Relaxed structures: amorphous La64Si20Hf16 oxynitride with 31% N

A learned potential made each cell by melting and quenching, and DFT then relaxed it at 0 K.

A cell of the glass, with its volume free (Hf6La26N18O40Si8), relaxed in r2SCAN+rVV10:
98
Lattice="11.5163 0 0 0 11.5163 0 0 0 11.5163" pbc="T T T"
O 4.666 1.416 0.04
O 7.756 2.389 0.068
O 4.414 5.106 0.119
O 9.621 9.959 0.326
N 11.185 3.695 0.355
N 0.724 8.377 0.515
O 7.241 8.577 0.503
O 2.923 10.843 0.745
N 7.657 5.443 0.804
N 1.28 1.589 0.964
La 9.559 7.753 1.052
La 8.686 0.562 1.241
La 6.093 3.444 1.188
O 4.737 8.262 1.187
N 1.77 5.869 1.57
La 0.641 10.56 1.579
Hf 11.311 4.98 1.86
Si 1.282 7.491 1.859
La 3.7 1.07 2.188
La 4.042 5.828 2.314
Hf 6.652 8.701 2.392
O 6.707 1.424 2.523
Si 0.541 1.993 2.468
Si 7.907 5.577 2.539
Si 4 8.937 2.55
O 10.718 1.051 2.605
N 2.411 8.462 2.72
O 11.4 7.261 2.774
O 7.692 10.306 2.803
O 4.135 3.422 2.882
N 4.853 10.384 2.895
N 9.526 5.114 3.003
N 7.902 7.285 2.994
N 0.375 3.533 3.194
N 6.587 4.752 3.258
O 1.666 1.256 3.529
O 4.902 7.873 3.561
Hf 6.343 0.084 3.905
O 0.155 10.186 3.864
Hf 5.62 3.624 4.637
La 2.363 3.448 4.688
Hf 10.443 4.171 4.743
La 9.57 7.613 4.7
N 5.21 1.52 4.985
La 1.783 9.01 5.056
La 0.035 0.556 5.22
O 7.749 11.318 5.353
N 4.225 4.854 5.463
N 10.126 2.479 5.721
La 5.28 7.13 5.728
O 0.644 4.573 5.791
O 9.741 5.714 5.925
O 7.636 7.699 6.218
O 6.795 3.954 6.332
O 11.336 8.346 6.268
O 1.911 2.017 6.425
La 7.952 1.866 6.491
O 4.989 9.524 6.538
O 1.68 10.682 6.577
O 2.787 7.561 6.675
La 4.029 0.538 6.904
La 7.183 9.916 7.216
La 0.841 6.38 7.254
La 8.045 5.757 7.573
O 6.388 0.545 7.714
La 0.373 3.018 7.766
La 4.484 4.407 7.886
O 11.135 0.778 8.073
O 5.401 6.612 8.086
La 11.434 9.854 8.123
O 2.177 4.812 8.444
La 3.895 8.648 8.485
O 4.217 2.212 8.637
O 8.851 2.058 8.763
O 10.261 5.377 8.783
N 9.155 10.754 8.856
Si 9.86 0.791 9.191
O 4.191 10.889 9.25
N 0.198 7.616 9.336
O 6.917 4.53 9.421
O 6.327 9.029 9.524
La 6.337 1.633 9.715
Si 10.335 6.732 9.784
N 8.833 7.542 9.793
O 1.614 9.792 9.78
O 1.233 2.638 10.009
La 2.668 0.72 10.294
O 2.719 7.411 10.277
Hf 8.266 9.586 10.326
Si 1.327 8.295 10.459
La 6.326 6.596 10.637
N 10.5 1.159 10.74
La 9.059 4.024 10.708
La 2.141 4.993 10.792
O 7.188 11.248 11.036
Si 0.196 2.223 11.274
O 10.574 6.104 11.315
La 5.147 10.254 11.351

A cell of the glass, with its volume free (Hf7La27N19O42Si8), relaxed in r2SCAN+rVV10:
103
Lattice="11.8217 0 0 0 11.8217 0 0 0 11.8217" pbc="T T T"
O 4.934 5.006 0.026
La 10.553 9.254 0.424
La 6.147 2.923 0.545
O 2.351 3.136 0.54
O 8.166 8.238 0.663
O 8.39 10.902 0.716
N 4.801 0.95 1.096
O 0.911 5.853 1.333
O 1.469 0.578 1.371
O 9.405 4.782 1.371
Si 11.702 0.111 1.456
Si 7.66 9.646 1.489
N 3.752 7.467 1.589
N 5.979 9.659 1.578
La 3.293 5.22 1.802
O 10.886 1.435 1.986
Hf 3.101 1.946 2.114
La 11.806 3.715 2.22
La 1.739 8.605 2.233
O 7.343 2.656 2.395
O 3.411 10.154 2.413
N 11.543 10.544 2.369
O 4.527 3.379 2.543
La 8.608 6.712 2.605
Hf 5.09 11.423 2.611
La 8.769 0.953 3.033
O 10.734 7.809 3.008
Hf 4.861 8.461 3.008
O 8.472 9.554 2.961
N 6.232 6.934 3.294
N 1.614 2.591 3.474
N 3.81 0.742 3.816
O 6.623 0.285 3.912
O 2.111 5.658 3.934
Hf 10.561 9.688 4.027
La 1.436 0.111 4.197
La 5.931 2.658 4.338
O 11.203 4.584 4.324
O 3.169 8.065 4.424
O 5.288 9.979 4.426
O 9.85 11.446 4.832
O 8.567 2.175 5.036
N 8.668 6.343 4.951
Si 2.928 6.529 5.006
La 11.481 6.778 5.018
N 0.538 9.271 4.974
Hf 6.387 6.408 5.226
La 7.584 10.273 5.422
La 1.279 3.551 5.535
Hf 4.56 11.615 5.542
La 9.086 4.191 5.842
N 4.346 6.024 5.835
N 9.616 8.809 5.77
O 6.676 4.492 5.86
O 0.674 1.337 6.014
N 2.763 11.012 6.133
Hf 2.148 9.087 6.225
Si 8.719 7.465 6.262
O 5.028 1.608 6.361
N 1.907 6.678 6.436
N 7.075 7.828 6.622
La 10.213 1.259 6.872
O 11.095 3.679 6.917
O 5.921 10.927 6.959
Si 3.495 6.579 7.269
O 9.607 6.765 7.531
O 3.764 8.241 7.456
La 10.767 9.69 7.785
O 8.637 11.596 7.84
La 1.845 0.469 7.981
O 1.213 9.297 8.009
O 8.046 3.206 8.136
La 6.382 1.175 8.225
La 6.075 4.947 8.301
O 11.474 11.75 8.369
La 5.79 9.089 8.485
N 3.831 5.839 8.711
N 1.472 2.863 9.03
La 11.631 4.344 8.997
O 5.259 3.112 9.303
O 10.122 2.197 9.407
Si 8.724 3.031 9.64
O 6.731 6.99 9.609
La 2.355 8.04 9.731
La 8.895 7.091 9.773
O 6.307 11.247 9.809
O 9.688 9.331 9.908
O 2.59 0.219 10.155
La 3.27 4.03 10.154
N 8.953 4.575 10.341
La 8.88 11.676 10.253
N 4.367 8.852 10.385
O 7.758 2.023 10.517
O 1.31 5.846 10.465
La 0.821 1.615 10.947
La 4.394 11.084 11.222
O 10.672 6.283 11.435
O 11.251 3.71 11.559
Si 9.975 4.714 11.691
Si 0.527 6.546 11.738
N 0.771 8.216 11.741
O 11.143 11.616 11.734
La 5.545 7.38 11.777

A cell of the glass, with its volume free (Hf7La26N18O42Si8), relaxed in r2SCAN+rVV10:
101
Lattice="11.6826 0 0 0 11.6826 0 0 0 11.6826" pbc="T T T"
La 5.325 2.272 0.23
O 2.569 6.278 0.2
O 9.5 6.175 0.427
O 0.871 10.695 0.48
Hf 8.862 1.283 0.554
O 9.91 3.083 0.591
Si 5.695 7.231 0.691
N 6.673 8.636 0.743
O 7.908 11.037 0.789
La 7.926 4.588 0.949
Si 8.187 9.39 0.938
La 1.819 4.125 0.972
O 0.996 1.652 1.164
La 4.822 10.386 1.165
O 4.288 7.947 1.324
La 10.889 7.724 1.412
N 1.682 8.4 1.4
N 7.371 2.278 1.453
N 3.857 3.598 1.602
Si 2.832 7.178 1.606
N 6.075 6.019 1.839
Si 1.364 9.995 1.937
O 4.882 0.829 2.072
O 9.657 0.702 2.417
N 8.914 8.949 2.423
O 2.663 10.829 2.453
La 10.776 2.807 2.895
N 2.984 6.147 2.943
Hf 4.685 4.883 2.958
O 11.486 6.083 2.955
La 2.916 1.582 3.067
N 0.123 9.905 3.107
La 6.819 0.941 3.311
N 1.257 3.521 3.344
Hf 9.895 10.575 3.264
O 8.463 4.267 3.499
La 6.734 8.112 3.53
O 5.994 10.323 3.562
N 5.204 3.23 4.225
Hf 1.454 5.376 4.219
La 9.785 5.953 4.54
Hf 7.088 3.896 4.936
N 6.047 5.809 4.984
O 10.51 2.388 5.081
O 8.299 7.602 5.137
N 9.183 10.785 5.098
O 3.622 9.035 5.236
La 1.375 9.61 5.271
N 3.448 1.102 5.435
O 7.242 1.912 5.529
O 1.524 7.281 5.535
O 11.569 5.214 5.587
N 2.763 4.585 5.747
La 5.082 10.555 5.85
Hf 4.077 3.069 5.99
La 3.819 6.866 6.096
O 0.854 0.322 6.246
La 9.219 1.047 6.341
La 0.499 3.088 6.464
O 6.059 8.39 6.477
N 8.206 4.54 6.634
Hf 7.081 6.549 6.556
Si 2.411 0.655 6.695
La 9.129 9.145 6.849
O 11.569 9.173 7.145
O 2.901 10.881 7.331
N 9.469 6.766 7.498
O 5.14 3.451 7.632
La 0.405 6.802 7.567
N 2.405 1.936 7.845
Si 9.389 5.105 7.759
O 10.923 4.524 7.98
O 5.725 6.206 8.037
O 10.843 1.759 8.086
O 5.879 10.871 8.2
O 9.368 11.058 8.209
O 2.907 7.008 8.545
La 11.652 11.329 8.514
La 7.115 3.139 8.682
La 5.45 8.4 8.968
O 7.712 8.701 8.977
O 8.823 4.7 9.3
La 4.011 0.009 9.353
Si 2.159 2.27 9.522
La 4.269 5.036 9.538
O 1.305 3.61 9.95
O 11.565 7.558 9.897
La 7.696 10.921 9.857
La 10.638 3.052 9.978
La 9.218 7.219 10.021
O 3.666 2.576 10.132
N 1.554 0.809 10.216
O 8.249 1.598 10.241
O 3.802 9.622 10.337
O 6.201 4.038 10.502
La 2.011 8.19 10.514
O 5.364 6.813 10.831
O 5.566 0.073 11.013
O 10.756 0.681 11.147
O 9.268 9.129 11.412
Si 0.648 0.583 11.654

A cell of the glass, with its volume free (Hf6La27N19O42Si9), relaxed in r2SCAN+rVV10:
103
Lattice="11.8457 0 0 0 11.8457 0 0 0 11.8457" pbc="T T T"
O 10.78 5.499 0.114
Si 8.088 2.41 0.277
N 2.83 8.364 0.315
N 10.804 10.608 0.322
N 1.702 5.574 0.533
Si 9.339 9.657 0.48
N 2.21 11.364 0.572
La 5.969 4.714 0.674
La 0.078 1.113 0.794
O 9.6 1.927 0.772
O 0.252 3.481 1.016
O 9.758 8.111 0.959
N 5.324 9.56 0.981
Si 3.004 1 1.065
O 4.649 0.859 1.284
Hf 3.348 9.889 1.519
O 7.227 2.631 1.667
N 8.366 10.216 1.827
La 10.084 4.314 2.079
O 8.158 5.588 2.168
O 2.384 1.615 2.459
O 4.693 3.961 2.488
Hf 6.405 10.272 2.627
La 2.445 4.429 2.673
La 8.824 0.716 2.819
O 11.19 0.431 2.906
La 11.612 9.863 2.853
O 2.11 9.176 3.019
La 8.64 7.78 3.173
O 4.266 10.807 3.222
O 6.719 0.201 3.561
La 4.726 1.401 3.672
O 9.033 3.054 3.842
La 7.026 4.383 3.876
O 11.583 5.046 3.864
O 10.724 8.213 4.121
N 6.775 9.041 4.149
N 3.054 5.951 4.524
Hf 2.792 10.383 4.611
La 0.541 1.096 4.839
O 1.459 3.368 4.883
O 7.508 6.32 4.913
La 5.124 7.531 4.946
N 0.77 10.565 4.928
La 1.224 7.393 4.991
O 5.244 3.432 5.187
Si 0.049 4.224 5.245
O 3.115 0.497 5.296
O 9.162 0.917 5.311
Si 9.229 2.569 5.455
N 3.328 8.897 5.794
N 10.783 3.13 5.894
O 5.97 1.16 6.037
N 7.842 3.233 6.244
Si 6.231 2.758 6.337
La 3.181 4.446 6.269
La 7.44 11.119 6.303
O 0.582 5.247 6.436
O 0.112 0.646 7.056
La 8.124 6.873 7.125
O 5.736 7.086 7.144
La 0.292 10.288 7.234
O 1.091 8.017 7.319
La 4.139 0.668 7.452
O 5.421 10.578 7.566
O 5.49 3.13 7.738
O 8.316 9.203 7.943
La 3.442 8.596 8.07
O 3.169 5.611 8.224
La 11.833 2.505 8.29
O 7.876 0.129 8.4
La 0.25 6.343 8.597
N 2.431 2.053 8.655
O 7.665 5.473 8.897
N 9.976 7.378 9.045
O 2.166 10.559 8.98
La 7.67 3.051 9.098
La 5.396 5.863 9.101
O 10.677 10.058 9.078
Si 9.411 8.977 9.205
O 9.817 2.31 9.251
O 5.21 8.473 9.714
La 6.499 10.53 9.653
O 4.58 0.304 9.916
Hf 2.333 0.624 10.04
La 9.641 0.2 10.127
La 2.995 3.945 10.219
O 0.525 4.314 10.196
O 1.535 7.334 10.223
O 0.309 0.656 10.254
N 5.384 3.447 10.626
N 8.619 9.457 10.693
La 0.773 9.655 10.918
N 7.377 1.25 11.083
La 8.888 6.528 11.085
N 4.027 6.146 11.174
Hf 5.315 1.565 11.285
O 8.222 3.918 11.466
Si 2.48 6.824 11.532
N 2.862 1.99 11.558
Hf 5.033 7.973 11.603
O 6.645 6.789 11.659
Si 0.361 4.747 11.79

A cell of the glass, with its volume free (Hf7La27N19O42Si8), relaxed in r2SCAN+rVV10:
103
Lattice="11.7901 0 0 0 11.7901 0 0 0 11.7901" pbc="T T T"
La 9.458 6.516 0.18
O 7.104 6.082 0.395
O 1.232 7.672 0.474
La 11.398 3.337 0.693
N 4.549 4.741 0.88
O 0.924 1.168 0.983
N 4.654 7.613 0.987
La 1.922 9.979 1.098
O 1.897 4.743 1.42
O 3.311 2.393 1.564
Si 3.344 4.062 1.835
O 10.537 7.905 1.823
O 6.516 0.356 1.913
Hf 5.823 6.014 1.858
La 7.617 2.392 2.045
O 9.773 10.589 1.95
Si 2.049 1.466 2.098
O 10.817 5.106 2.134
O 4.835 9.999 2.319
La 7.262 9.837 2.4
O 9.881 2.225 2.512
La 0.72 6.604 2.546
Si 4.461 8.398 2.491
O 2.629 0.099 2.73
Si 10.428 9.257 2.675
O 2.872 8.274 2.968
O 0.198 9.69 3.065
O 1.176 2.302 3.22
O 6.605 4.599 3.22
O 3.55 4.297 3.431
La 11.273 0.461 3.526
N 5.592 7.558 3.478
La 4.856 0.131 3.884
N 9.361 8.979 3.973
O 6.167 2.179 4.169
La 10.166 4.075 4.2
N 7.145 10.687 4.498
Si 6.55 3.733 4.638
La 4.185 6.193 4.874
La 1.707 9.125 4.941
N 1.693 6.307 4.978
Si 8.776 10.311 4.997
N 9.707 11.749 5.032
La 2.005 3.404 5.088
O 3.853 10.278 5.249
N 8.108 3.572 5.285
O 0.977 11.229 5.59
O 11.292 2.665 5.75
O 5.47 4.297 5.737
N 10.447 5.855 5.736
Hf 9.75 7.836 5.732
La 7.888 1.141 5.942
O 3.477 1.865 5.875
La 6.043 9.259 6.311
N 11.645 8.35 6.531
Hf 0.507 6.319 6.599
N 8.905 9.648 6.554
O 4.658 7.37 6.707
O 8.113 7.121 6.798
O 5.898 0.173 6.909
La 2.905 11.656 6.86
N 1.1 4.102 7.234
La 8.459 4.934 7.24
La 10.952 11.025 7.153
Si 11.551 2.969 7.394
La 5.033 2.58 7.564
O 0.189 1.5 8.031
O 4.103 9.671 8.016
O 8.289 0.601 8.14
N 10.304 3.719 8.327
N 1.952 6.641 8.447
Hf 3.765 7.627 8.472
O 6.917 3.513 8.602
O 6.807 9.492 8.595
La 8.905 8.358 8.763
O 1.754 10.961 8.825
Hf 2.042 4.623 8.918
Hf 6.59 11.437 8.879
O 4.685 0.613 9.187
O 3.831 3.684 9.221
O 10.538 9.94 9.206
N 10.485 6.465 9.533
Si 10.765 4.739 9.743
N 4.912 6.629 9.779
La 0.479 8.392 9.819
Hf 3.541 10.545 9.803
La 8.709 2.26 9.935
La 0.826 0.751 10.337
N 0.617 4.274 10.277
O 2.941 8.697 10.284
La 5.871 4.529 10.509
O 7.483 0.21 10.627
O 5.372 10.454 10.71
La 6.171 8.314 10.946
O 10.477 1.199 11.008
N 9.711 4.223 11.057
N 8.507 8.612 11.169
La 9.643 10.745 11.329
O 0.288 10.348 11.403
O 2.949 11.617 11.415
La 3.006 6.428 11.552
O 6.758 2.653 11.731
La 5.264 0.764 11.755

A cell of the glass, with its volume free (Hf7La27N19O42Si8), relaxed in r2SCAN+rVV10:
103
Lattice="11.7809 0 0 0 11.7809 0 0 0 11.7809" pbc="T T T"
N 0.59 9.479 0.031
La 5.003 3.646 0.051
La 1.935 6.417 0.111
La 7.808 6.54 0.053
N 8.457 9.627 0.115
N 9.107 4.12 0.389
La 8.272 0.455 0.625
Si 6.834 9.576 0.696
O 1.918 0.14 0.841
O 10.514 0.034 1.114
O 6.312 2.166 1.138
N 3.367 8.3 1.119
O 3.522 5.02 1.228
O 6.405 5.323 1.349
O 0.206 3.378 1.425
Hf 10.739 5.017 1.413
Hf 2.077 9.831 1.527
O 9.53 6.843 1.649
O 6.647 8.192 1.604
La 10.331 9.243 1.601
O 3.505 2.032 1.89
O 6.678 10.829 1.855
Si 2.516 0.77 2.243
O 0.854 5.962 2.247
La 7.672 3.68 2.475
La 4.817 6.746 2.477
La 10.84 1.778 2.711
La 2.115 3.916 2.714
O 8.501 1.437 2.778
N 3.316 11.184 2.87
La 5.421 0.922 2.994
O 1.394 1.395 3.279
N 9.905 4.394 3.273
N 1.054 9.425 3.281
O 9.197 9.581 3.608
La 8.903 6.709 4.006
La 6.955 9.542 3.961
La 1.343 6.97 4.244
O 6.584 7.11 4.184
O 6.313 2.846 4.257
O 3.794 5.398 4.25
N 3.636 8.463 4.446
Hf 2.574 10.073 4.459
O 10.951 7.485 4.808
O 6.328 11.618 4.843
N 1.023 4.343 4.967
Hf 10.671 4.048 5.137
O 3.717 1.413 5.225
N 10.58 2.018 5.166
La 8.123 1.438 5.269
La 4.554 3.643 5.61
La 10.503 10.155 5.622
La 1.48 1.785 5.752
La 5.058 7.181 5.956
N 9.344 5.34 6.071
O 8.718 8.298 6.181
O 6.29 9.294 6.428
O 2.164 10.218 6.645
La 4.67 11.316 6.603
Si 1.217 4.664 6.661
O 9.024 11.582 6.67
Hf 10.435 7.016 6.824
O 0.21 0.115 6.995
N 0.739 6.283 7.067
O 11.702 3.715 7.248
O 5.42 4.96 7.242
N 2.58 3.843 7.307
Si 7.509 8.574 7.297
O 8.098 2.4 7.38
N 11.265 8.848 7.357
O 3.348 7.537 7.509
O 6.877 7.153 7.762
Hf 1.436 8.198 7.772
Si 1.491 11.278 7.846
La 10.39 1.834 7.937
La 7.794 4.854 7.858
N 2.568 0.768 8.167
O 8.121 9.471 8.5
N 5.572 11.754 8.512
La 7.8 0.121 8.701
O 9.81 6.739 8.753
La 3.899 5.863 8.891
Hf 2.32 2.719 9.085
N 1.052 10.355 9.192
O 9.517 3.808 9.413
La 11.511 5.147 9.473
La 10.219 9.184 9.515
O 0.45 2.323 9.667
N 1.309 7.655 9.707
O 10.064 11.621 9.713
O 2.247 4.665 10.058
La 4.204 11.733 10.226
O 3.85 2.302 10.304
O 7.133 4.501 10.348
Si 1.482 9.219 10.374
O 8.095 1.944 10.565
O 3.126 9.508 10.579
Si 8.485 3.537 10.692
O 4.524 7.127 10.799
La 0.109 0.347 11.008
N 5.532 9.761 11.409
O 11.449 5.955 11.527
Si 4.291 8.626 11.463
